Relaxed crystal structures

Sr2CrRuO6 (C2/m), relaxed in r2SCAN:
{"group": "C2/m", "cell": {"a": 9.509, "b": 5.485, "c": 5.509, "beta": 125.4}, "sites": [["Sr", "4i", 0.2501, 0, 0.7494], ["Cr", "2a", 0, 0, 0], ["Ru", "2d", 0, 0.5, 0.5], ["O", "4i", 0.25, 0, 0.2168], ["O", "8j", 0.0169, 0.2499, 0.267]]}

Sr2CrRuO6 (P4/mbm), relaxed in r2SCAN:
{"group": "P4/mbm", "cell": {"a": 5.463, "c": 7.837}, "sites": [["Sr", "4f", 0, 0.5, 0.2317], ["Cr", "2a", 0, 0, 0], ["Ru", "2b", 0, 0, 0.5], ["O", "4e", 0, 0, 0.2524], ["O", "4g", 0.2535, 0.7535, 0], ["O", "4h", 0.1969, 0.6969, 0.5]]}
